Relaxed crystal structures

Nb2C (Pbcn), relaxed in r2SCAN:
{"group": "Pbcn", "cell": {"a": 4.961, "b": 6.255, "c": 5.429}, "sites": [["Nb", "8d", 0.2466, 0.1211, 0.0772], ["C", "4c", 0, 0.3778, 0.25]]}
